Relaxed point defects in Cs2NdScS4 (P2/c)

Each is one defect in a periodic cell, named by the atoms that it adds and removes. Nearby atoms may have rearranged, and its site needn't be the most stable one. Unless it was free, the lattice is the bulk crystal's, which may come from another functional.

S in place of one Cs atom (Cs11Nd6S25Sc6, charge -3), relaxed in r2SCAN+rVV10:
48
Lattice="1.945 8.0883 -6.6918 8.3467 -8.0883 -0.0213 -6.4017 -8.0883 -6.6705" pbc="T T T"
Nd 3.343 -7.062 -11.675
Cs -0.734 -0.906 -11.67
Cs -0.785 -5.089 -11.628
S -3.795 -1.162 -10.314
S -3.927 -4.983 -10.081
S 4.324 -4.931 -10.131
S 1.302 -3.079 -9.966
S 1.313 1.204 -9.782
S 1.344 -7.014 -9.719
Cs 6.642 -3.039 -8.513
Sc 2.333 -13.193 -8.398
Sc 2.327 -4.977 -8.394
Nd 2.427 -1.049 -8.36
Cs -1.71 -7.013 -8.284
Cs -1.736 -3.026 -8.335
Cs -1.784 1.036 -8.314
Sc 2.509 3.079 -8.347
Nd 2.946 -9.152 -7.984
S 3.383 -6.593 -6.93
S 3.628 1.112 -6.919
S -4.775 -6.984 -6.827
S 3.513 -3.099 -6.766
S 3.131 -11.592 -6.726
S 3.521 4.921 -6.724
S 0.227 -13.21 -6.63
S 0.492 3.147 -6.599
S 0.379 -9.206 -6.495
S 0.383 -4.873 -6.532
S 8.687 -1.19 -6.491
S 0.44 -1.156 -6.414
S 5.187 -9.141 -6.332
Cs 5.702 -5.324 -5.069
Sc 1.339 -11.188 -5.025
Nd 1.461 -7.023 -5.02
Cs -2.71 -4.553 -5.041
Sc 1.51 -3.025 -5.025
Cs 5.72 -1.075 -4.962
Nd 1.467 1.012 -5.024
Sc 1.449 4.996 -4.953
S 2.484 -9.291 -3.605
S 2.657 -1.108 -3.532
S 2.553 -4.96 -3.418
S -0.388 -3.162 -3.177
S 7.875 -3.156 -3.241
S 7.778 -7.056 -3.118
Cs 4.687 -7.316 -1.955
Cs 4.742 -3.057 -1.705
Nd 0.548 -1.07 -1.623

S in place of one Cs atom (Cs11Nd6S25Sc6, charge +2, atomic moments summing to 0.7 μB), relaxed in r2SCAN+rVV10:
48
Lattice="1.945 8.0883 -6.6918 8.3467 -8.0883 -0.0213 -6.4017 -8.0883 -6.6705" pbc="T T T"
Nd 3.448 -7 -11.744
Cs -0.694 -5.068 -11.711
Cs -0.773 -0.957 -11.647
S -3.848 -1.132 -10.298
S -3.931 -4.943 -10.095
S 4.414 -4.925 -10.101
S 1.376 -3.138 -9.905
S 1.384 -6.957 -9.804
S 1.252 1.158 -9.678
Cs 6.691 -2.982 -8.551
Sc 2.418 -13.226 -8.511
Nd 2.505 -9.087 -8.372
Cs -1.688 -7.039 -8.399
Sc 2.44 -5.026 -8.392
Cs -1.69 -3.073 -8.441
Nd 2.441 -1.017 -8.386
Cs -1.851 0.909 -8.215
Sc 2.349 2.887 -7.971
S -4.693 -6.895 -6.896
S 3.45 -6.854 -6.787
S 3.583 -3.139 -6.843
S 3.61 1.077 -6.84
S 3.459 4.881 -6.681
S 0.588 -12.935 -6.616
S 3.371 -11.229 -6.565
S 0.492 -4.887 -6.64
S 8.759 -1.135 -6.569
S 0.323 -9.235 -6.473
S 0.317 -1.116 -6.463
S 0.362 3.14 -6.521
S 4.614 -9.627 -6.374
Sc 1.604 -2.898 -5.355
Nd 1.285 -7.087 -5.04
Cs 5.664 -5.152 -4.971
Cs -2.596 -4.828 -4.968
Cs 5.75 -1.062 -5.02
Sc 1.459 5.051 -4.982
Nd 1.444 0.996 -4.941
Sc 1.345 -11.115 -4.841
S 2.526 -9.152 -3.577
S 2.659 -1.135 -3.636
S 1.966 -4.601 -3.35
S 0.145 -3.529 -3.263
S 7.847 -3.156 -3.231
S 7.756 -7.047 -3.072
Cs 4.704 -7.165 -1.792
Cs 4.694 -3.094 -1.673
Nd 0.678 -1.032 -1.574

S in place of one Cs atom (Cs11Nd6S25Sc6, charge -2, atomic moments summing to 0.6 μB), relaxed in r2SCAN+rVV10:
48
Lattice="1.945 8.0883 -6.6918 8.3467 -8.0883 -0.0213 -6.4017 -8.0883 -6.6705" pbc="T T T"
Nd 3.387 -7.047 -11.684
Cs -0.755 -5.07 -11.68
Cs -0.743 -0.913 -11.664
S -3.791 -1.15 -10.301
S -3.915 -4.966 -10.099
S 4.374 -4.937 -10.117
S 1.346 -3.103 -9.959
S 1.29 1.198 -9.781
S 1.348 -6.995 -9.742
Cs 6.67 -3.022 -8.542
Sc 2.39 -13.172 -8.414
Sc 2.384 -4.99 -8.366
Cs -1.701 -3.073 -8.379
Cs -1.7 -7.036 -8.308
Nd 2.415 -1.036 -8.345
Sc 2.484 3.081 -8.348
Cs -1.789 0.886 -8.169
Nd 2.745 -9.144 -8.135
S -4.77 -6.967 -6.868
S 3.46 -6.669 -6.927
S 3.615 1.126 -6.919
S 3.49 -3.097 -6.769
S 3.246 -11.505 -6.716
S 3.502 4.942 -6.739
S 0.347 -13.114 -6.608
S 0.476 3.161 -6.597
S 0.372 -9.205 -6.478
S 0.427 -4.9 -6.549
S 8.695 -1.161 -6.492
S 0.384 -1.154 -6.404
S 4.87 -9.5 -6.304
Sc 1.375 -11.161 -4.978
Nd 1.483 -7.031 -4.993
Cs 5.686 -5.123 -5.036
Cs -2.676 -4.762 -5.011
Sc 1.498 -3.034 -5.015
Cs 5.705 -1.04 -4.997
Nd 1.472 1.029 -5.031
Sc 1.468 5.026 -4.986
S 2.494 -9.258 -3.556
S 2.647 -1.108 -3.547
S 2.539 -4.945 -3.413
S -0.41 -3.162 -3.2
S 7.875 -3.122 -3.236
S 7.766 -6.993 -3.134
Cs 4.687 -7.254 -1.901
Cs 4.722 -3.048 -1.684
Nd 0.528 -1.057 -1.653

S in place of one Nd atom (Cs12Nd5S25Sc6, charge +1), relaxed in r2SCAN+rVV10:
48
Lattice="1.945 8.0883 -6.6918 8.3467 -8.0883 -0.0213 -6.4017 -8.0883 -6.6705" pbc="T T T"
Cs -0.883 -4.956 -11.677
Cs -0.85 -0.945 -11.747
S 3.165 -6.442 -11.481
S 4.287 -5.106 -10.322
S -3.832 -1.236 -10.268
S 1.558 -6.816 -10.126
S -3.902 -4.968 -10.133
S 1.444 -3.136 -9.948
S 1.319 1.139 -9.835
Nd 2.538 -9.209 -8.46
Cs -1.711 -7.095 -8.48
Sc 2.612 -13.194 -8.433
Cs 6.652 -3.194 -8.437
Cs -1.751 0.909 -8.409
Sc 2.414 3.074 -8.351
Cs -1.768 -3.065 -8.34
Nd 2.412 -1.008 -8.35
Sc 2.384 -4.895 -8.205
S -4.68 -6.881 -6.954
S 3.509 -6.907 -7.017
S 3.56 1.137 -6.914
S 3.391 -11.235 -6.752
S 3.485 -3.138 -6.804
S 3.428 4.922 -6.789
S 0.424 -4.972 -6.641
S 0.43 3.065 -6.628
S 0.325 -9.229 -6.526
S 8.598 -1.268 -6.515
S 0.343 -1.174 -6.448
S 0.474 -13.232 -6.261
Sc 1.41 5.067 -5.058
Sc 1.426 -10.94 -5.043
Cs 5.66 -9.06 -5.013
Nd 1.467 -7.025 -5.035
Cs -2.682 -5.014 -5.041
Cs 5.653 -5.049 -5.047
Cs 5.647 -1.031 -5.026
Nd 1.45 1.021 -5.01
Sc 1.452 -3.03 -4.919
S 2.592 -9.249 -3.586
S 2.579 -1.189 -3.546
S 2.481 -4.973 -3.448
S 7.784 -3.206 -3.215
S -0.51 -3.122 -3.25
S 7.716 -6.915 -3.092
Cs 4.682 -7.16 -1.624
Cs 4.627 -3.162 -1.65
Nd 0.451 -0.975 -1.524

S in place of one Nd atom (Cs12Nd5S25Sc6, charge +3), relaxed in r2SCAN+rVV10:
48
Lattice="1.945 8.0883 -6.6918 8.3467 -8.0883 -0.0213 -6.4017 -8.0883 -6.6705" pbc="T T T"
Cs -0.861 -5.012 -11.695
Cs -0.826 -0.997 -11.707
S 3.18 -6.268 -11.454
S 4.074 -9.195 -10.912
S 4.311 -4.959 -10.296
S 1.581 -6.721 -10.133
S -3.889 -5.024 -10.097
S 1.446 -3.115 -9.985
S 1.314 1.122 -9.86
Nd 2.39 -9.25 -8.457
Cs -1.677 -7.066 -8.468
Sc 2.581 -13.251 -8.37
Cs -1.762 -2.983 -8.428
Nd 2.416 -1.01 -8.366
Cs -1.747 0.977 -8.435
Sc 2.424 3.031 -8.388
Cs 6.68 -3.004 -8.34
Sc 2.384 -4.87 -8.22
S 3.477 -6.968 -7.109
S -4.647 -6.893 -6.91
S 3.535 1.099 -6.888
S 3.409 -11.188 -6.824
S 3.493 -3.14 -6.791
S 3.399 4.81 -6.766
S 0.411 -4.908 -6.652
S 0.305 -9.204 -6.575
S 0.357 3.001 -6.643
S 0.33 -1.189 -6.463
S 0.493 -13.143 -6.287
S 9.106 -1.056 -5.825
Nd 1.453 -6.999 -5.07
Cs 5.651 -1.078 -5.055
Sc 1.433 -10.896 -5.037
Cs 5.656 -9.077 -5.036
Cs 5.593 -5.157 -5.028
Cs -2.676 -4.961 -5.031
Nd 1.435 0.904 -4.991
Sc 1.396 4.628 -5.039
Sc 1.437 -3.059 -4.943
S 2.599 -9.204 -3.602
S 2.462 -4.978 -3.451
S 2.629 -1.203 -3.535
S 7.766 -3.322 -3.219
S -0.508 -3.095 -3.179
S 7.722 -7.023 -3.006
Cs 4.621 -7.071 -1.656
Cs 4.62 -3.171 -1.64
Nd 0.632 -1.017 -1.535

S in place of one Nd atom (Cs12Nd5S25Sc6, charge -1), loosely relaxed in r2SCAN+rVV10:
48
Lattice="1.945 8.0883 -6.6918 8.3467 -8.0883 -0.0213 -6.4017 -8.0883 -6.6705" pbc="T T T"
S 2.206 -6.754 -11.93
Cs -0.823 -0.964 -11.764
Cs -0.877 -4.932 -11.629
S -3.778 -1.345 -10.251
S -3.892 -5.026 -10.109
S 4.427 -4.813 -10.069
S 1.406 -6.73 -9.958
S 1.411 -3.057 -9.904
S 1.322 1.143 -9.832
Cs -1.838 0.964 -8.556
Nd 2.542 -9.205 -8.458
Sc 2.624 -13.201 -8.407
Cs -1.686 -7.111 -8.424
Sc 2.594 -4.858 -8.353
Cs 6.663 -3.123 -8.427
Sc 2.425 3.066 -8.384
Cs -1.73 -3.136 -8.281
Nd 2.447 -0.985 -8.343
S 3.57 -6.952 -6.98
S -4.696 -6.919 -6.995
S 3.579 1.166 -6.898
S 3.422 -11.246 -6.768
S 3.475 4.898 -6.814
S 0.508 -4.951 -6.651
S 3.508 -3.067 -6.732
S 0.44 3.028 -6.658
S 8.667 -1.447 -6.56
S 0.384 -9.255 -6.494
S 0.335 -1.162 -6.455
S 0.306 -13.001 -6.258
Nd 1.472 -7.036 -5.067
Cs 5.672 -5.035 -5.082
Cs 5.655 -9.083 -5.017
Cs -2.783 -5.048 -4.996
Sc 1.48 -3.073 -4.976
Cs 5.741 -0.941 -5.011
Nd 1.448 1.012 -5.022
Sc 1.467 5.001 -5.043
Sc 1.536 -11.102 -4.837
S 2.597 -1.182 -3.577
S 2.637 -9.146 -3.532
S 2.512 -4.973 -3.44
S -0.502 -3.145 -3.282
S 7.803 -3.216 -3.243
S 7.707 -6.928 -3.09
Cs 4.663 -3.104 -1.702
Cs 4.73 -7.083 -1.556
Nd 0.482 -1.013 -1.56

S in place of one Nd atom (Cs12Nd5S25Sc6, charge -3), loosely relaxed in r2SCAN+rVV10:
48
Lattice="1.945 8.0883 -6.6918 8.3467 -8.0883 -0.0213 -6.4017 -8.0883 -6.6705" pbc="T T T"
Cs -0.775 -0.976 -11.806
Cs -0.618 -5.038 -11.717
S 1.833 -7.517 -11.045
S -3.629 -1.425 -10.233
S -3.878 -5.045 -10.142
S 4.409 -4.832 -10.133
S 1.439 -3.024 -9.995
S 1.368 1.17 -9.877
S 1.037 -6.569 -9.334
Nd 2.476 -8.98 -8.681
Cs -1.797 0.96 -8.611
Cs 6.653 -3.084 -8.453
Sc 2.629 -4.823 -8.395
Nd 2.478 -0.982 -8.419
Sc 2.477 3.085 -8.399
Sc 2.447 -13.085 -8.265
Cs -1.934 -7.194 -8.347
Cs -1.681 -3.255 -8.342
S 3.68 -6.895 -6.992
S 3.501 -11.131 -6.85
S -4.812 -6.906 -6.915
S 3.588 1.154 -6.929
S 3.496 -3.048 -6.751
S 3.54 4.897 -6.83
S 0.489 -12.846 -6.683
S 0.459 3.044 -6.707
S 0.506 -4.9 -6.564
S 0.423 -9.167 -6.541
S 8.679 -1.422 -6.522
S 0.343 -1.145 -6.518
Sc 1.516 -11.178 -5.113
Cs 5.654 -9.089 -5.09
Nd 1.549 -7.033 -5.108
Cs 5.705 -5.02 -5.057
Cs -2.8 -5.025 -5.036
Sc 1.442 -3.065 -4.999
Cs 5.564 -1.114 -5.001
Nd 1.439 1.046 -5.033
Sc 1.541 4.993 -5.008
S 2.674 -9.116 -3.565
S 2.524 -1.154 -3.582
S 2.549 -4.93 -3.45
S 7.871 -3.193 -3.318
S -0.514 -3.138 -3.27
S 7.673 -6.98 -3.151
Cs 4.717 -3.02 -1.734
Nd 0.455 -0.982 -1.527
Cs 4.874 -7.091 -1.336

S in place of one Nd atom (Cs12Nd5S25Sc6, charge +2, atomic moments summing to 0.7 μB), relaxed in r2SCAN+rVV10:
48
Lattice="1.945 8.0883 -6.6918 8.3467 -8.0883 -0.0213 -6.4017 -8.0883 -6.6705" pbc="T T T"
S 3.437 -6.152 -11.711
Cs -0.735 -5.081 -11.723
Cs -0.836 -1.021 -11.692
S 4.053 -9.127 -10.934
S 4.323 -4.937 -10.312
S -3.856 -5.008 -10.121
S 1.445 -3.132 -10.023
S 1.306 1.11 -9.832
S 1.181 -6.889 -9.734
Nd 2.326 -9.108 -8.501
Sc 2.586 -13.16 -8.41
Cs -1.744 -3.018 -8.437
Nd 2.42 -1.082 -8.36
Cs -1.759 0.966 -8.437
Sc 2.429 3.026 -8.38
Cs -1.744 -7.075 -8.334
Sc 2.258 -5.049 -8.32
Cs 6.613 -3.065 -8.345
S 3.517 -6.972 -7.042
S -4.679 -6.897 -6.944
S 3.54 1.085 -6.913
S 3.445 -11.148 -6.838
S 3.442 -3.204 -6.804
S 3.432 4.813 -6.758
S 0.386 -4.899 -6.578
S 0.369 3.022 -6.638
S 0.304 -9.205 -6.503
S 0.329 -1.184 -6.456
S 0.6 -13.042 -6.438
S 9.091 -1.032 -5.851
Sc 1.488 -10.889 -5.062
Cs 5.654 -9.093 -5.037
Nd 1.451 -6.997 -5.035
Cs 5.594 -5.127 -5.015
Cs -2.699 -4.976 -5.022
Sc 1.461 -3.087 -4.975
Cs 5.662 -1.061 -5.032
Nd 1.459 0.919 -5.005
Sc 1.423 4.668 -5.046
S 2.62 -9.188 -3.577
S 2.615 -1.198 -3.529
S 2.479 -4.975 -3.418
S 7.792 -3.297 -3.247
S -0.527 -3.112 -3.177
S 7.744 -7.009 -3.031
Cs 4.666 -7.079 -1.619
Cs 4.649 -3.142 -1.64
Nd 0.598 -1.05 -1.559

S in place of one Nd atom (Cs12Nd5S25Sc6, charge +4, atomic moments summing to 0.6 μB), relaxed in r2SCAN+rVV10:
48
Lattice="1.945 8.0883 -6.6918 8.3467 -8.0883 -0.0213 -6.4017 -8.0883 -6.6705" pbc="T T T"
Cs -0.866 -4.971 -11.708
Cs -0.799 -0.971 -11.715
S 3.195 -6.262 -11.457
S 4.127 -9.221 -10.856
S 4.312 -4.955 -10.291
S 1.582 -6.733 -10.156
S -3.89 -5.05 -10.087
S 1.444 -3.118 -9.984
S 1.302 1.127 -9.856
Cs -1.66 -7.058 -8.469
Sc 2.585 -13.229 -8.354
Nd 2.373 -9.239 -8.422
Cs 6.637 -3.066 -8.389
Cs -1.764 -2.986 -8.425
Nd 2.408 -1.016 -8.368
Cs -1.758 0.957 -8.429
Sc 2.404 2.987 -8.398
Sc 2.372 -4.87 -8.225
S 3.459 -6.963 -7.111
S -4.656 -6.884 -6.902
S 3.532 1.121 -6.898
S 3.403 -11.188 -6.819
S 3.488 -3.138 -6.788
S 3.309 4.827 -6.768
S 0.298 -9.208 -6.566
S 0.412 -4.903 -6.645
S 0.347 3.003 -6.63
S 0.326 -1.199 -6.461
S 0.496 -13.154 -6.286
S 9.242 -1.066 -5.779
Nd 1.449 -7.001 -5.064
Cs 5.672 -1.076 -5.074
Sc 1.433 -10.9 -5.028
Cs 5.645 -9.076 -5.044
Cs 5.572 -5.161 -5.027
Cs -2.666 -4.948 -5.04
Sc 1.458 -3.062 -4.988
Nd 1.436 0.9 -5.024
Sc 1.354 4.593 -4.976
S 2.588 -9.202 -3.598
S 2.644 -1.198 -3.549
S 2.44 -4.966 -3.447
S 7.76 -3.311 -3.22
S -0.47 -3.086 -3.158
S 7.737 -7.01 -3.003
Cs 4.605 -7.082 -1.676
Cs 4.622 -3.175 -1.637
Nd 0.669 -0.969 -1.597

S in place of one Nd atom (Cs12Nd5S25Sc6, charge -2, atomic moments summing to 0.6 μB), loosely relaxed in r2SCAN+rVV10:
48
Lattice="1.945 8.0883 -6.6918 8.3467 -8.0883 -0.0213 -6.4017 -8.0883 -6.6705" pbc="T T T"
S 2.236 -6.647 -12.387
Cs -0.819 -0.979 -11.755
Cs -0.71 -5.015 -11.674
S -3.744 -1.341 -10.226
S -3.864 -5.017 -10.123
S 4.388 -4.866 -10.095
S 1.405 -3.105 -9.944
S 1.33 1.125 -9.798
S 1.276 -6.883 -9.618
Nd 2.522 -9.113 -8.464
Cs -1.84 0.968 -8.538
Sc 2.605 -13.15 -8.372
Sc 2.501 -5 -8.4
Cs 6.605 -3.136 -8.39
Sc 2.424 3.077 -8.359
Cs -1.72 -7.104 -8.34
Cs -1.72 -3.168 -8.301
Nd 2.44 -1.063 -8.332
S -4.707 -6.898 -6.975
S 3.62 -6.948 -6.892
S 3.571 1.137 -6.916
S 3.503 4.896 -6.79
S 3.482 -11.216 -6.741
S 3.474 -3.103 -6.712
S 0.438 -12.912 -6.638
S 0.467 -4.925 -6.553
S 0.444 3.042 -6.644
S 8.646 -1.443 -6.522
S 0.323 -1.152 -6.453
S 0.393 -9.275 -6.443
Nd 1.458 -7.041 -5.051
Cs 5.66 -9.107 -5.002
Cs -2.791 -5.053 -4.962
Cs 5.686 -4.982 -5.046
Sc 1.466 -3.076 -4.972
Cs 5.773 -0.879 -4.986
Nd 1.458 1.025 -5.013
Sc 1.502 5.015 -4.994
Sc 1.558 -11.137 -4.888
S 2.569 -1.162 -3.569
S 2.617 -9.178 -3.536
S 2.499 -4.961 -3.42
S 7.839 -3.186 -3.246
S -0.517 -3.135 -3.238
S 7.727 -6.937 -3.095
Cs 4.675 -7.068 -1.7
Cs 4.644 -3.004 -1.739
Nd 0.47 -0.99 -1.521

S in place of one Sc atom (Cs12Nd6S25Sc5, charge +1), loosely relaxed in r2SCAN+rVV10:
48
Lattice="1.945 8.0883 -6.6918 8.3467 -8.0883 -0.0213 -6.4017 -8.0883 -6.6705" pbc="T T T"
Nd 3.404 -7.054 -11.716
Cs -0.788 -5.049 -11.699
Cs -0.767 -1.022 -11.723
S 4.359 -4.777 -10.248
S -3.81 -1.125 -10.236
S -3.92 -4.93 -10.063
S 1.47 -3.162 -10.061
S 1.313 -6.961 -9.787
S 1.319 1.146 -9.812
Sc 2.435 -13.124 -8.367
Nd 2.427 -9.143 -8.357
Cs -1.745 -7.11 -8.353
Sc 2.405 -5.016 -8.356
Cs 6.612 -3.056 -8.375
Nd 2.411 -1.062 -8.373
Cs -1.716 1.058 -8.37
Sc 2.438 3.067 -8.368
Cs -1.746 -3.049 -8.344
S 3.569 -6.91 -6.974
S -4.791 -6.951 -6.905
S 3.555 1.111 -6.948
S 3.432 -3.156 -6.789
S 3.449 4.927 -6.764
S 3.351 -11.242 -6.613
S 0.437 -4.944 -6.641
S 0.448 3.161 -6.607
S 0.507 -12.918 -6.522
S 0.323 -1.134 -6.461
S 8.674 -1.122 -6.472
S 0.393 -9.31 -6.394
S 1.489 -11.197 -5.004
Cs 5.644 -9.074 -4.997
Nd 1.458 -7.025 -5.034
Cs -2.689 -5.036 -5.015
Cs 5.642 -5.006 -5.034
Sc 1.464 -3.063 -5.016
Cs 5.626 -1.047 -5.019
Nd 1.46 1.069 -5.019
Sc 1.462 5.018 -5.015
S 2.505 -9.371 -3.694
S 2.575 -1.143 -3.597
S 2.491 -4.96 -3.434
S -0.529 -3.16 -3.27
S 7.834 -3.153 -3.27
S 7.707 -6.93 -3.09
Cs 4.655 -7.058 -1.671
Cs 4.658 -3.064 -1.674
Nd 0.496 -1.079 -1.668

S in place of one Sc atom (Cs12Nd6S25Sc5, charge -1), relaxed in r2SCAN+rVV10:
48
Lattice="1.945 8.0883 -6.6918 8.3467 -8.0883 -0.0213 -6.4017 -8.0883 -6.6705" pbc="T T T"
Nd 3.325 -7.07 -11.84
Cs -0.691 -4.975 -11.741
Cs -0.737 -1.087 -11.642
S 4.647 -5.048 -10.328
S -3.891 -1.116 -10.242
S -3.999 -4.896 -10.098
S 1.326 -6.921 -9.844
S 1.282 1.135 -9.751
S 1.268 -3.196 -9.742
Cs -1.793 -6.905 -8.517
Sc 2.266 -13.27 -8.434
Cs 6.575 -3.051 -8.441
Nd 2.427 -1.09 -8.385
Nd 2.293 -9.096 -8.348
Sc 2.238 -4.952 -8.267
Cs -1.777 -3.017 -8.315
Cs -1.729 0.973 -8.29
Sc 2.424 3.059 -8.337
S -4.804 -7.027 -6.964
S 3.527 -6.935 -6.967
S 3.528 1.172 -6.878
S 0.42 -13.175 -6.779
S 3.484 -11.463 -6.811
S 3.448 -3.179 -6.767
S 3.425 4.926 -6.75
S 0.173 -8.858 -6.646
S 0.394 3.166 -6.612
S 0.411 -4.881 -6.55
S 8.64 -1.184 -6.515
S 0.318 -1.107 -6.414
Cs -2.594 -5.167 -5.084
Cs 5.6 -1.025 -5.08
Cs 5.545 -9.212 -5.045
Nd 1.443 -7.043 -4.983
Cs 5.577 -5.068 -4.997
Sc 1.449 -3.049 -4.98
Nd 1.444 1.07 -5.042
Sc 1.418 5.028 -5
S 2.75 -11.36 -4.805
S 2.585 -1.122 -3.587
S 2.455 -4.861 -3.401
S 2.676 -8.806 -3.299
S -0.57 -3.179 -3.275
S 7.76 -3.153 -3.29
S 7.649 -7.068 -3.205
Nd 0.477 -1.12 -1.696
Cs 4.626 -6.934 -1.622
Cs 4.685 -2.999 -1.613

S in place of one Sc atom (Cs12Nd6S25Sc5, charge -3), loosely relaxed in r2SCAN+rVV10:
48
Lattice="1.945 8.0883 -6.6918 8.3467 -8.0883 -0.0213 -6.4017 -8.0883 -6.6705" pbc="T T T"
Cs -0.634 -4.922 -11.833
Nd 3.499 -6.703 -11.704
Cs -0.73 -1.087 -11.675
S 4.719 -4.202 -11.134
S -3.939 -4.86 -10.261
S -3.867 -1.038 -10.349
S 1.283 -6.871 -9.9
S 1.266 -3.19 -9.733
S 1.253 1.125 -9.729
S 4.49 -5.349 -9.384
Cs -1.788 -6.802 -8.56
Sc 2.381 -13.055 -8.443
Nd 2.33 -9.132 -8.392
Cs -1.792 -3.019 -8.407
Cs 6.561 -3.009 -8.422
Nd 2.44 -1.109 -8.372
Sc 2.416 3.092 -8.354
Sc 2.225 -4.975 -8.247
Cs -1.655 0.754 -8.161
S 3.553 -11.252 -7.136
S -4.766 -6.971 -7.018
S 0.387 -13.152 -6.929
S 3.483 -7.014 -6.866
S 3.537 1.198 -6.907
S 3.434 4.981 -6.814
S 0.105 -8.807 -6.736
S 3.421 -3.126 -6.676
S 0.392 3.184 -6.662
S 0.385 -4.877 -6.496
S 8.682 -1.041 -6.484
S 0.325 -1.149 -6.369
Cs 5.391 -9.388 -5.064
Cs -2.599 -5.186 -5.116
Cs 5.578 -5.084 -5.068
Cs 5.636 -0.943 -5.079
Nd 1.439 1.095 -5.052
Sc 1.435 5.129 -5.074
Nd 1.399 -7.095 -4.989
Sc 1.442 -3.041 -4.952
S 2.58 -1.078 -3.573
S 2.617 -8.907 -3.359
S 2.447 -4.891 -3.407
S 7.743 -3.107 -3.415
S 7.657 -7.015 -3.273
S -0.582 -3.155 -3.25
Cs 4.658 -7.027 -1.689
Cs 4.682 -2.978 -1.707
Nd 0.421 -0.998 -1.691

S in place of one Sc atom (Cs12Nd6S25Sc5, charge -2, atomic moments summing to 0.6 μB), loosely relaxed in r2SCAN+rVV10:
48
Lattice="1.945 8.0883 -6.6918 8.3467 -8.0883 -0.0213 -6.4017 -8.0883 -6.6705" pbc="T T T"
Cs -0.658 -4.928 -11.792
Nd 3.476 -6.901 -11.746
Cs -0.703 -1.093 -11.665
S -3.851 -1.09 -10.325
S -3.924 -4.879 -10.244
S 1.312 -6.892 -9.888
S 1.277 -3.196 -9.723
S 1.265 1.133 -9.749
S 4.463 -5.266 -9.584
Sc 2.45 -13.084 -8.466
Cs -1.769 -6.837 -8.522
Nd 2.341 -9.129 -8.364
Cs -1.758 -3.025 -8.393
Cs 6.57 -3.005 -8.405
Nd 2.455 -1.108 -8.385
Sc 2.418 3.093 -8.357
Sc 2.211 -4.968 -8.22
Cs -1.675 0.822 -8.195
S 3.598 -11.274 -7.11
S -4.737 -6.996 -6.998
S 0.452 -13.108 -6.865
S 3.503 -6.967 -6.899
S 3.532 1.195 -6.908
S 3.437 4.971 -6.809
S 0.15 -8.848 -6.706
S 3.414 -3.151 -6.687
S 0.391 3.183 -6.653
S 0.35 -4.893 -6.477
S 8.674 -1.062 -6.502
S 0.328 -1.13 -6.395
Cs 5.473 -9.272 -5.078
Cs 5.623 -0.962 -5.071
Nd 1.439 1.085 -5.059
Sc 1.444 5.093 -5.068
Nd 1.423 -7.093 -4.986
Cs -2.741 -5.101 -5.017
Cs 5.578 -5.072 -5.03
Sc 1.424 -3.046 -4.961
S 2.393 -12.291 -4.67
S 2.58 -1.091 -3.589
S 2.441 -4.878 -3.408
S 7.775 -3.121 -3.382
S 2.683 -8.901 -3.34
S -0.597 -3.145 -3.253
S 7.678 -6.985 -3.221
Cs 4.653 -6.934 -1.654
Cs 4.675 -2.967 -1.691
Nd 0.458 -1.024 -1.707

Cs in place of one S atom (Cs13Nd6S23Sc6, charge +3), relaxed in r2SCAN+rVV10:
48
Lattice="1.945 8.0883 -6.6918 8.3467 -8.0883 -0.0213 -6.4017 -8.0883 -6.6705" pbc="T T T"
Nd 3.473 -7.071 -11.761
Cs -0.777 -1.07 -11.75
Cs -0.783 -5.045 -11.747
S -3.8 -1.159 -10.252
S -3.899 -4.973 -10.095
S 4.355 -4.943 -10.036
S 1.258 1.392 -10.002
S 1.228 -7.142 -9.948
S 1.435 -3.172 -9.871
Sc 2.195 -5.351 -8.708
Nd 2.141 -0.69 -8.703
Sc 2.449 -13.126 -8.362
Nd 2.473 -9.233 -8.362
Cs -1.754 -3.084 -8.353
Cs 6.799 -3.068 -8.44
Cs -1.746 0.979 -8.405
Cs -1.727 -7.065 -8.296
Sc 2.459 3.098 -8.282
S 3.551 -6.822 -7.055
S 3.529 1.047 -7.025
S -4.749 -6.945 -6.904
Cs 3.573 -3.13 -6.877
S 3.438 -11.236 -6.75
S 3.468 4.903 -6.778
S 0.483 -13.027 -6.576
S 0.626 -4.824 -6.648
S 0.471 3.106 -6.606
S 0.482 -1.243 -6.485
S 8.724 -1.167 -6.48
S 0.4 -9.187 -6.406
Cs 5.615 -9.055 -5.097
Nd 1.565 -6.978 -5.092
Cs -2.785 -4.968 -5.083
Sc 1.453 -11.149 -5.013
Nd 1.516 1.023 -5.007
Sc 1.503 4.993 -4.995
Cs 5.869 -5.186 -4.9
Cs 5.779 -0.977 -4.94
Sc 1.106 -3.066 -4.711
S 2.588 -1.263 -3.656
S 2.498 -4.844 -3.498
S 2.542 -9.226 -3.448
S 7.843 -3.174 -3.278
S 7.774 -7.004 -3.116
S -0.663 -3.112 -3.117
Cs 4.697 -7.054 -1.653
Cs 4.71 -3.051 -1.637
Nd 0.553 -1.015 -1.604
